Relaxed crystal structures

LiBaNbS4 (I-4), relaxed in r2SCANh:
{"group": "I-4", "cell": {"a": 6.822, "c": 8.166}, "sites": [["Nb", "2a", 0, 0, 0], ["Ba", "2b", 0, 0, 0.5], ["Li", "2c", 0, 0.5, 0.25], ["S", "8g", 0.1813, 0.2002, 0.1636]]}

LiSrNbS4 (I-4), relaxed in r2SCANh:
{"group": "I-4", "cell": {"a": 6.693, "c": 7.787}, "sites": [["Nb", "2a", 0, 0, 0], ["Sr", "2b", 0, 0, 0.5], ["Li", "2c", 0, 0.5, 0.25], ["S", "8g", 0.1928, 0.1989, 0.1694]]}

LiSrNbS4 (I-4), relaxed in r2SCAN:
{"group": "I-4", "cell": {"a": 6.704, "c": 7.788}, "sites": [["Nb", "2a", 0, 0, 0], ["Sr", "2b", 0, 0, 0.5], ["Li", "2c", 0, 0.5, 0.25], ["S", "8g", 0.193, 0.199, 0.1699]]}

NaBaNbS4 (I-4), relaxed in r2SCANh:
{"group": "I-4", "cell": {"a": 7.03, "c": 8.044}, "sites": [["Nb", "2a", 0, 0, 0], ["Ba", "2b", 0, 0, 0.5], ["Na", "2c", 0, 0.5, 0.25], ["S", "8g", 0.1949, 0.178, 0.164]]}

LiBaNbSe4 (I-4), relaxed in r2SCANh:
{"group": "I-4", "cell": {"a": 7.135, "c": 8.415}, "sites": [["Nb", "2a", 0, 0, 0], ["Ba", "2b", 0, 0, 0.5], ["Li", "2c", 0, 0.5, 0.25], ["Se", "8g", 0.1878, 0.198, 0.1667]]}

LiBaTaSe4 (I-4), relaxed in r2SCANh:
{"group": "I-4", "cell": {"a": 7.137, "c": 8.427}, "sites": [["Ta", "2a", 0, 0, 0], ["Ba", "2b", 0, 0, 0.5], ["Li", "2c", 0, 0.5, 0.25], ["Se", "8g", 0.1872, 0.1979, 0.166]]}

NaSrTaS4 (I-4), relaxed in r2SCANh:
{"group": "I-4", "cell": {"a": 7.006, "c": 7.608}, "sites": [["Ta", "2a", 0, 0, 0], ["Sr", "2b", 0, 0, 0.5], ["Na", "2c", 0, 0.5, 0.25], ["S", "8g", 0.1971, 0.1764, 0.173]]}

LiCaTaS4 (I-4), relaxed in r2SCANh:
{"group": "I-4", "cell": {"a": 6.691, "c": 7.374}, "sites": [["Ta", "2a", 0, 0, 0], ["Ca", "2b", 0, 0, 0.5], ["Li", "2c", 0, 0.5, 0.25], ["S", "8g", 0.1943, 0.1957, 0.1795]]}

CsAlTiS4 (I-4), relaxed in r2SCANh:
{"group": "I-4", "cell": {"a": 8.505, "c": 5.772}, "sites": [["Ti", "2a", 0, 0, 0], ["Al", "2b", 0, 0, 0.5], ["Cs", "2c", 0, 0.5, 0.25], ["S", "8g", 0.1762, 0.1041, 0.2504]]}

KBaNbS4 (I-4), relaxed in r2SCANh:
{"group": "I-4", "cell": {"a": 7.408, "c": 7.868}, "sites": [["Nb", "2a", 0, 0, 0], ["Ba", "2b", 0, 0, 0.5], ["K", "2c", 0, 0.5, 0.25], ["S", "8g", 0.1999, 0.1526, 0.1663]]}

LiBaTaSe4 (I222), relaxed in r2SCANh:
{"group": "I222", "cell": {"a": 6.423, "b": 7.968, "c": 8.321}, "sites": [["Ta", "2a", 0, 0, 0], ["Li", "2b", 0.5, 0, 0], ["Ba", "2c", 0, 0, 0.5], ["Se", "8k", 0.2245, 0.1669, 0.165]]}

LiBaTaSe4 (P2/m), relaxed in r2SCANh:
{"group": "P2/m", "cell": {"a": 6.751, "b": 3.897, "c": 7.896, "beta": 108.3}, "sites": [["Ta", "1a", 0, 0, 0], ["Li", "1e", 0.5, 0.5, 0], ["Ba", "1f", 0, 0.5, 0.5], ["Se", "2m", 0.7545, 0, 0.1869], ["Se", "2n", 0.2261, 0.5, 0.1935]]}

LiBaNbSe4 (I222), relaxed in r2SCANh:
{"group": "I222", "cell": {"a": 6.421, "b": 7.957, "c": 8.314}, "sites": [["Nb", "2a", 0, 0, 0], ["Li", "2b", 0.5, 0, 0], ["Ba", "2c", 0, 0, 0.5], ["Se", "8k", 0.2251, 0.1675, 0.1653]]}
